Relaxed surfaces of MnSi2O6 (P42/mnm)

Miller indices refer to the conventional cell with roughly a = 4.3 Å, c = 8.2 Å. A slab's termination, or an adsorbate's site, needn't be the most stable one. Unless it was free, the lattice is the bulk crystal's, which may come from another functional.

A (110) slab (16 Mn, 96 O and 32 Si atoms), relaxed in r2SCAN+U:
144
Lattice="8.2216 0 0 0 12.0361 0 0 0 25.6956" pbc="T T F"
O 1.409 2.982 7.089
O 6.813 2.982 7.089
O 1.409 9 7.089
O 6.813 9 7.089
O 4.111 3.017 7.18
O 4.111 9.035 7.18
O 2.58 1.156 8.116
O 5.642 1.156 8.116
O 2.58 4.863 8.128
O 5.642 4.863 8.128
O 2.58 7.174 8.116
O 5.642 7.174 8.116
O 2.58 10.881 8.128
O 5.642 10.881 8.128
Mn 4.111 0.013 8.197
O 0 1.073 8.234
Mn 0 2.998 8.205
Si 2.747 3.024 8.19
Si 5.474 3.024 8.19
O 0 4.93 8.225
Mn 4.111 6.031 8.197
O 0 7.091 8.234
Mn 0 9.016 8.205
Si 2.747 9.042 8.19
Si 5.474 9.042 8.19
O 0 10.948 8.225
Si 1.366 6.011 8.505
Si 6.855 6.011 8.505
Si 1.366 12.029 8.505
Si 6.855 12.029 8.505
O 4.111 3.01 9.406
O 4.111 9.028 9.406
O 1.456 3.01 9.477
O 6.765 3.01 9.477
O 1.456 9.028 9.477
O 6.765 9.028 9.477
O 1.444 0.001 10.177
O 4.111 0.003 10.247
O 6.778 0.001 10.177
O 1.444 6.02 10.177
O 4.111 6.021 10.247
O 6.778 6.02 10.177
O 2.667 1.813 11.324
O 5.555 1.813 11.324
O 0 1.897 11.315
Si 1.384 3.011 11.259
Mn 4.111 3.01 11.279
Si 6.838 3.011 11.259
O 0 4.127 11.315
O 2.668 4.21 11.325
O 5.554 4.21 11.325
O 2.667 7.831 11.324
O 5.555 7.831 11.324
O 0 7.915 11.315
Si 1.384 9.029 11.259
Mn 4.111 9.028 11.279
Si 6.838 9.029 11.259
O 0 10.145 11.315
O 2.668 10.228 11.325
O 5.554 10.228 11.325
Mn 0 0.003 11.419
Si 2.772 0.003 11.37
Si 5.449 0.003 11.37
Mn 0 6.021 11.419
Si 2.772 6.021 11.37
Si 5.449 6.021 11.37
O 4.111 0.003 12.495
O 4.111 6.021 12.495
O 1.444 0.003 12.559
O 6.778 0.003 12.559
O 1.444 6.021 12.559
O 6.778 6.021 12.559
O 1.444 3.011 13.137
O 6.778 3.011 13.137
O 1.444 9.029 13.137
O 6.778 9.029 13.137
O 4.111 3.011 13.2
O 4.111 9.029 13.2
Mn 0 3.012 14.277
Si 2.772 3.012 14.326
Si 5.449 3.012 14.326
Mn 0 9.03 14.277
Si 2.772 9.03 14.326
Si 5.449 9.03 14.326
Si 1.384 0.002 14.436
Mn 4.111 0.001 14.416
Si 6.838 0.002 14.436
O 0 1.118 14.381
O 2.668 1.201 14.372
O 5.554 1.201 14.372
O 2.667 4.822 14.371
O 5.555 4.822 14.371
O 0 4.906 14.381
Si 1.384 6.02 14.436
Mn 4.111 6.019 14.416
Si 6.838 6.02 14.436
O 0 7.136 14.381
O 2.668 7.219 14.372
O 5.554 7.219 14.372
O 2.667 10.84 14.371
O 5.555 10.84 14.371
O 0 10.924 14.381
O 4.111 3.012 15.448
O 4.111 9.03 15.448
O 1.444 3.011 15.519
O 6.778 3.011 15.519
O 1.444 9.029 15.519
O 6.778 9.029 15.519
O 1.456 0.001 16.219
O 6.765 0.001 16.219
O 1.456 6.019 16.219
O 6.765 6.019 16.219
O 4.111 0.001 16.289
O 4.111 6.019 16.289
Si 1.366 3.002 17.191
Si 6.855 3.002 17.191
Si 1.366 9.02 17.191
Si 6.855 9.02 17.191
Si 2.747 0.014 17.506
Si 5.474 0.014 17.506
O 0 1.92 17.471
Mn 4.111 3.021 17.498
O 0 4.082 17.462
Mn 0 6.007 17.491
Si 2.747 6.032 17.506
Si 5.474 6.032 17.506
O 0 7.939 17.471
Mn 4.111 9.039 17.498
O 0 10.1 17.462
Mn 0 12.025 17.491
O 2.579 1.853 17.568
O 5.643 1.853 17.568
O 2.58 4.165 17.58
O 5.642 4.165 17.58
O 2.579 7.871 17.568
O 5.643 7.871 17.568
O 2.58 10.183 17.58
O 5.642 10.183 17.58
O 4.111 0.007 18.515
O 4.111 6.025 18.515
O 1.409 5.991 18.607
O 6.813 5.991 18.607
O 1.409 12.009 18.607
O 6.813 12.009 18.607

A (101) slab (12 Mn, 72 O and 24 Si atoms), relaxed in r2SCAN+U:
108
Lattice="8.5108 0 0 0 9.2576 0 0 0 24.6631" pbc="T T F"
O 3.751 3.034 6.986
O 8.007 3.034 6.986
O 2.632 7.663 6.986
O 6.887 7.663 6.986
O 1.272 1.083 7.171
O 5.528 1.083 7.171
O 0.856 5.712 7.171
O 5.111 5.712 7.171
Si 0.053 4.413 7.642
Si 4.308 4.413 7.642
Si 2.075 9.042 7.642
Si 6.33 9.042 7.642
Mn 0.109 1.934 8.385
Mn 4.365 1.934 8.385
Mn 2.019 6.563 8.385
Mn 6.274 6.563 8.385
O 3.378 0.324 8.503
O 7.634 0.324 8.502
O 3.005 4.953 8.503
O 7.26 4.952 8.502
O 1.003 3.551 8.693
O 5.258 3.551 8.693
O 1.125 8.18 8.693
O 5.38 8.18 8.693
O 2.995 2.59 9.739
O 7.25 2.589 9.739
O 3.388 7.218 9.739
O 7.644 7.218 9.739
O 0.887 1.042 9.908
O 5.143 1.042 9.909
Si 2.169 4.153 9.868
Si 6.425 4.153 9.868
O 1.241 5.671 9.909
O 5.496 5.671 9.908
Si 4.214 8.782 9.868
Si 8.469 8.782 9.868
O 2.988 0.185 10.935
O 7.243 0.185 10.935
O 3.395 4.814 10.935
O 7.651 4.814 10.935
Si 2.149 1.72 11.048
Si 6.404 1.72 11.048
Si 4.234 6.349 11.048
Si 8.49 6.349 11.048
O 1.358 3.288 11.158
O 5.614 3.288 11.158
O 0.769 7.917 11.158
O 5.025 7.917 11.158
O 3.414 2.246 12.269
O 7.669 2.246 12.269
Mn 0 3.912 12.332
Mn 4.256 3.912 12.332
O 2.969 6.875 12.269
O 7.225 6.875 12.269
Mn 2.127 8.541 12.332
Mn 6.383 8.541 12.332
O 1.286 0.95 12.394
O 5.542 0.95 12.394
O 0.841 5.579 12.394
O 5.097 5.579 12.394
O 2.897 4.536 13.504
O 7.153 4.536 13.504
O 3.486 9.165 13.504
O 7.741 9.165 13.504
Si 0.021 1.475 13.615
Si 4.277 1.475 13.615
Si 2.106 6.104 13.615
Si 6.362 6.104 13.615
O 0.859 3.011 13.728
O 5.115 3.011 13.728
O 1.268 7.64 13.728
O 5.524 7.639 13.728
O 3.015 2.153 14.754
O 7.27 2.153 14.754
Si 2.086 3.671 14.795
Si 6.341 3.671 14.795
O 3.368 6.782 14.754
O 7.624 6.782 14.754
Si 0.042 8.3 14.795
Si 4.297 8.3 14.795
O 0.867 0.606 14.923
O 5.122 0.606 14.923
O 1.261 5.235 14.923
O 5.517 5.235 14.923
O 3.253 4.273 15.969
O 7.509 4.273 15.969
O 3.13 8.902 15.969
O 7.385 8.902 15.969
O 1.251 2.872 16.16
O 5.506 2.872 16.16
O 0.877 7.501 16.16
O 5.133 7.5 16.16
Mn 2.237 1.261 16.278
Mn 6.492 1.261 16.278
Mn 4.146 5.89 16.278
Mn 8.402 5.89 16.278
Si 4.203 3.411 17.021
Si 8.459 3.411 17.021
Si 2.18 8.04 17.021
Si 6.435 8.04 17.021
O 3.4 2.113 17.492
O 7.655 2.113 17.492
O 2.984 6.742 17.492
O 7.239 6.742 17.492
O 1.623 0.161 17.677
O 5.878 0.161 17.677
O 0.505 4.79 17.677
O 4.761 4.79 17.677

A (210) slab (12 Mn, 72 O and 24 Si atoms, net moment 4 μB), relaxed in r2SCAN+U with the first 48 atoms held:
108
Lattice="8.2216 0 0 0 9.5154 0 0 0 26.2575" pbc="T T F"
O 1.441 5.332 10.946
O 6.781 5.332 10.946
O 4.111 5.357 11.023
Si 1.375 8.564 11.128
Mn 4.111 8.564 11.128
Si 6.847 8.564 11.128
O 4.111 2.255 11.233
O 1.441 2.281 11.309
O 6.781 2.281 11.309
O 2.67 7.431 11.505
O 5.552 7.431 11.505
O 0 7.507 11.48
Mn 0 5.709 12.079
Si 2.736 5.709 12.079
Si 5.486 5.709 12.079
O 0 3.911 12.678
O 2.67 3.988 12.653
O 5.552 3.988 12.653
O 1.441 9.138 12.849
O 6.781 9.138 12.849
O 4.111 9.163 12.926
Si 1.375 2.855 13.031
Mn 4.111 2.855 13.031
Si 6.847 2.855 13.031
O 4.111 6.061 13.136
O 1.441 6.087 13.212
O 6.781 6.087 13.212
O 2.67 1.722 13.408
O 5.552 1.722 13.408
O 0 1.798 13.383
Mn 0 0 13.982
Si 2.736 0 13.982
Si 5.486 0 13.982
O 0 7.717 14.582
O 2.67 7.794 14.556
O 5.552 7.794 14.556
O 1.441 3.428 14.752
O 6.781 3.428 14.752
O 4.111 3.454 14.829
Si 1.375 6.661 14.934
Mn 4.111 6.661 14.934
Si 6.847 6.661 14.934
O 4.111 0.352 15.039
O 1.441 0.378 15.115
O 6.781 0.378 15.115
O 2.67 5.528 15.311
O 5.552 5.528 15.311
O 0 5.604 15.286
O 4.111 7.39 7.241
O 1.476 7.577 7.156
O 6.746 7.577 7.156
Mn 0 7.607 8.191
Si 2.749 7.442 8.261
Si 5.472 7.442 8.261
O 2.578 5.743 8.619
O 5.644 5.743 8.619
O 0 5.76 8.725
O 1.415 1.447 9.071
O 6.806 1.447 9.071
O 4.111 1.55 9.131
Mn 4.111 4.64 9.085
O 2.568 3.576 9.402
O 5.653 3.576 9.402
O 0 3.702 9.437
Si 1.362 4.774 9.36
Si 6.86 4.774 9.36
O 4.111 7.908 9.364
O 1.487 7.99 9.409
O 6.735 7.99 9.409
Mn 0 1.83 10.112
Si 2.744 1.839 10.113
Si 5.477 1.839 10.113
O 0 0.082 10.79
O 2.666 0.17 10.776
O 5.555 0.17 10.776
Mn 0 3.828 15.856
Si 2.738 3.827 15.881
Si 5.484 3.827 15.881
O 0 2.054 16.553
O 2.596 2.147 16.61
O 5.625 2.147 16.61
Si 1.372 0.93 16.695
Si 6.85 0.93 16.695
O 1.448 7.277 16.657
O 4.111 7.289 16.719
O 6.774 7.277 16.657
Mn 4.111 1.014 16.986
O 1.43 4.239 16.994
O 4.111 4.172 16.977
O 6.792 4.239 16.994
O 0 0.025 17.297
O 2.569 9.477 17.415
O 5.653 9.477 17.415
Si 2.758 7.646 17.88
Si 5.463 7.646 17.88
Mn 0 7.655 17.865
O 0 5.899 18.476
O 2.599 5.962 18.522
O 5.623 5.962 18.522
Si 1.344 4.718 18.632
Si 6.878 4.718 18.632
Mn 4.111 4.721 18.776
O 4.111 8.015 18.832
O 1.415 8.009 18.942
O 6.807 8.009 18.942
O 0 3.842 19.202
O 2.627 3.808 19.278
O 5.595 3.808 19.278

A (201) slab (20 Mn, 120 O and 40 Si atoms), relaxed in r2SCAN+U:
180
Lattice="8.5108 0 0 0 16.985 0 0 0 25.9064" pbc="T T F"
O 3.76 11.323 7.104
O 8.016 11.323 7.104
O 3.618 8.418 7.848
O 7.874 8.418 7.848
O 0.841 13.956 7.79
O 5.096 13.956 7.79
Si 0.048 12.583 8.008
Si 4.304 12.583 8.008
O 2.606 15.96 8.032
O 6.861 15.96 8.032
Mn 4.205 10.001 8.367
Mn 8.46 10.001 8.367
O 3.625 5.951 8.557
O 7.88 5.951 8.558
O 1.244 1.563 8.762
O 5.5 1.563 8.762
O 0.987 11.545 8.887
O 5.243 11.545 8.887
O 2.988 12.958 8.942
O 7.243 12.958 8.942
Si 2.055 0.205 8.963
Si 6.311 0.205 8.963
O 3.615 3.434 9.051
O 7.87 3.434 9.051
Si 4.136 7.434 9.138
Si 8.391 7.434 9.138
Mn 2.002 14.59 9.152
Mn 6.258 14.59 9.152
O 0.944 8.824 9.475
O 5.2 8.824 9.475
Si 4.133 4.86 9.739
Si 8.388 4.86 9.739
O 2.978 10.38 9.686
O 7.233 10.38 9.686
O 1.108 16.102 9.797
O 5.363 16.102 9.797
O 3.359 0.545 9.916
O 7.615 0.545 9.916
Mn 0.087 2.199 10.128
Mn 4.343 2.199 10.128
O 0.888 6.317 10.104
O 5.143 6.317 10.104
Si 2.125 11.942 10.133
Si 6.38 11.942 10.133
O 3 7.833 10.336
O 7.255 7.833 10.336
O 1.222 13.403 10.485
O 5.477 13.403 10.485
O 3.37 14.941 10.618
O 7.626 14.941 10.618
O 0.962 3.795 10.657
O 5.217 3.795 10.657
Si 2.117 9.266 10.802
Si 6.373 9.266 10.802
O 3.012 5.086 11.003
O 7.267 5.086 11.004
Si 4.195 16.463 11.063
Si 8.451 16.463 11.063
O 1.345 10.783 11.199
O 5.6 10.783 11.199
O 3.376 12.322 11.292
O 7.631 12.322 11.292
O 0.873 0.934 11.436
O 5.129 0.934 11.436
Mn 2.094 6.648 11.491
Mn 6.35 6.648 11.491
O 2.963 2.506 11.585
O 7.219 2.506 11.585
Si 4.21 13.814 11.721
Si 8.465 13.814 11.721
O 1.244 8.235 11.921
O 5.5 8.235 11.921
Si 2.126 3.98 12.028
Si 6.381 3.98 12.028
O 3.386 9.534 12.071
O 7.641 9.534 12.071
O 0.742 15.326 12.157
O 4.998 15.326 12.157
O 2.968 16.861 12.257
O 7.223 16.861 12.257
Mn 4.228 11.148 12.49
Mn 8.483 11.148 12.49
O 1.238 5.437 12.566
O 5.493 5.436 12.566
Si 2.102 1.355 12.651
Si 6.358 1.355 12.651
O 3.436 6.985 12.825
O 7.691 6.985 12.825
O 0.814 12.767 12.886
O 5.07 12.767 12.886
O 2.942 14.061 13.021
O 7.198 14.061 13.021
O 1.309 2.858 13.081
O 5.564 2.858 13.081
O 3.365 4.406 13.341
O 7.621 4.406 13.341
Si 4.23 8.488 13.256
Si 8.485 8.488 13.256
Mn 2.1 15.68 13.417
Mn 6.355 15.68 13.417
O 0.84 9.967 13.649
O 5.095 9.967 13.649
O 2.87 11.502 13.749
O 7.126 11.502 13.749
O 1.259 0.31 13.836
O 5.514 0.31 13.836
Si 4.253 5.863 13.879
Si 8.509 5.863 13.879
O 3.372 1.609 13.986
O 7.628 1.609 13.986
Si 2.082 13.014 14.186
Si 6.337 13.014 14.186
O 0.835 7.337 14.321
O 5.09 7.337 14.321
Mn 4.223 3.196 14.417
Mn 8.479 3.196 14.417
O 3.001 8.909 14.471
O 7.256 8.909 14.471
O 1.248 14.506 14.614
O 5.504 14.506 14.614
O 3.472 16.045 14.707
O 7.728 16.045 14.707
Si 2.067 10.366 14.843
Si 6.323 10.366 14.843
O 0.884 4.757 14.904
O 5.14 4.757 14.904
Si 4.245 0.578 15.104
Si 8.501 0.578 15.104
O 3.09 6.048 15.25
O 7.345 6.048 15.25
O 1.243 11.887 15.288
O 5.498 11.887 15.288
O 3.349 13.426 15.421
O 7.605 13.426 15.421
O 0.872 2.01 15.571
O 5.128 2.01 15.571
O 3.015 3.526 15.803
O 7.271 3.526 15.803
Mn 2.215 7.644 15.779
Mn 6.47 7.644 15.779
Si 4.252 14.886 15.774
Si 8.508 14.886 15.774
O 1.231 9.299 15.99
O 5.487 9.299 15.99
O 3.235 10.726 16.11
O 7.491 10.726 16.11
Si 2.005 4.983 16.168
Si 6.261 4.983 16.168
O 0.85 16.448 16.219
O 5.105 16.448 16.219
O 3.072 1.019 16.431
O 7.328 1.019 16.431
Si 2.009 2.409 16.769
Si 6.264 2.409 16.769
Mn 4.13 12.238 16.755
Mn 8.385 12.238 16.755
O 1.487 6.41 16.856
O 5.742 6.41 16.856
Si 4.183 9.638 16.944
Si 8.439 9.638 16.944
O 0.86 13.871 16.964
O 5.116 13.871 16.964
O 3.115 15.283 17.02
O 7.371 15.283 17.02
O 3.371 8.282 17.144
O 7.626 8.282 17.144
O 1.498 3.893 17.349
O 5.753 3.893 17.349
Mn 2.077 16.827 17.539
Mn 6.332 16.827 17.539
O 0.478 10.869 17.875
O 4.734 10.869 17.875
Si 2.176 14.245 17.9
Si 6.431 14.245 17.9
O 1.491 1.426 18.059
O 5.746 1.426 18.059
O 2.969 12.873 18.117
O 7.224 12.873 18.117
O 1.632 15.505 18.803
O 5.888 15.505 18.803

A (100) slab (8 Mn, 48 O and 16 Si atoms), relaxed in r2SCAN+U:
72
Lattice="4.2554 0 0 0 8.2216 0 0 0 30.8629" pbc="T T F"
O 3.625 1.479 7.065
O 3.625 6.742 7.065
O 3.64 4.111 7.156
Mn 4.192 0 7.931
Si 4.135 2.758 8.054
Si 4.135 5.464 8.054
O 0.936 1.49 8.737
O 0.876 4.111 8.748
O 0.936 6.732 8.737
O 2.931 0 9.294
O 2.989 2.679 9.311
O 2.989 5.542 9.311
Si 2.089 1.379 10.078
Mn 2.091 4.111 10.14
Si 2.089 6.843 10.078
O 1.304 0 10.84
O 1.246 2.666 10.949
O 1.246 5.555 10.949
O 3.374 1.435 11.394
O 3.374 6.787 11.394
O 3.448 4.111 11.482
Mn 4.226 0 12.227
Si 4.229 2.734 12.246
Si 4.229 5.488 12.246
O 0.778 4.111 13.032
O 0.828 1.437 13.073
O 0.828 6.785 13.073
O 2.956 2.666 13.53
O 2.956 5.555 13.53
O 2.901 0 13.578
Si 2.107 1.374 14.366
Mn 2.107 4.111 14.369
Si 2.107 6.847 14.366
O 1.32 0 15.148
O 1.26 2.67 15.208
O 1.26 5.552 15.208
O 3.387 1.441 15.654
O 3.448 4.111 15.715
O 3.387 6.78 15.654
Mn 4.235 0 16.494
Si 4.234 2.736 16.497
Si 4.234 5.485 16.497
O 0.828 1.445 17.333
O 0.773 4.111 17.285
O 0.828 6.777 17.333
O 2.906 0 17.831
O 2.956 2.674 17.79
O 2.956 5.548 17.79
Si 2.102 1.377 18.617
Mn 2.098 4.111 18.635
Si 2.102 6.845 18.617
O 1.32 0 19.381
O 1.247 2.676 19.469
O 1.247 5.545 19.469
O 3.374 1.445 19.914
O 3.374 6.777 19.914
O 3.432 4.111 20.023
Mn 4.219 0 20.723
Si 4.217 2.732 20.785
Si 4.217 5.49 20.785
O 0.862 1.431 21.552
O 0.804 4.111 21.569
O 0.862 6.79 21.552
O 3.003 0 22.115
O 3.063 2.621 22.126
O 3.063 5.601 22.126
Si 2.007 1.353 22.809
Si 2.007 6.869 22.809
Mn 2.064 4.111 22.932
O 1.512 0 23.707
O 1.498 2.632 23.798
O 1.498 5.59 23.798
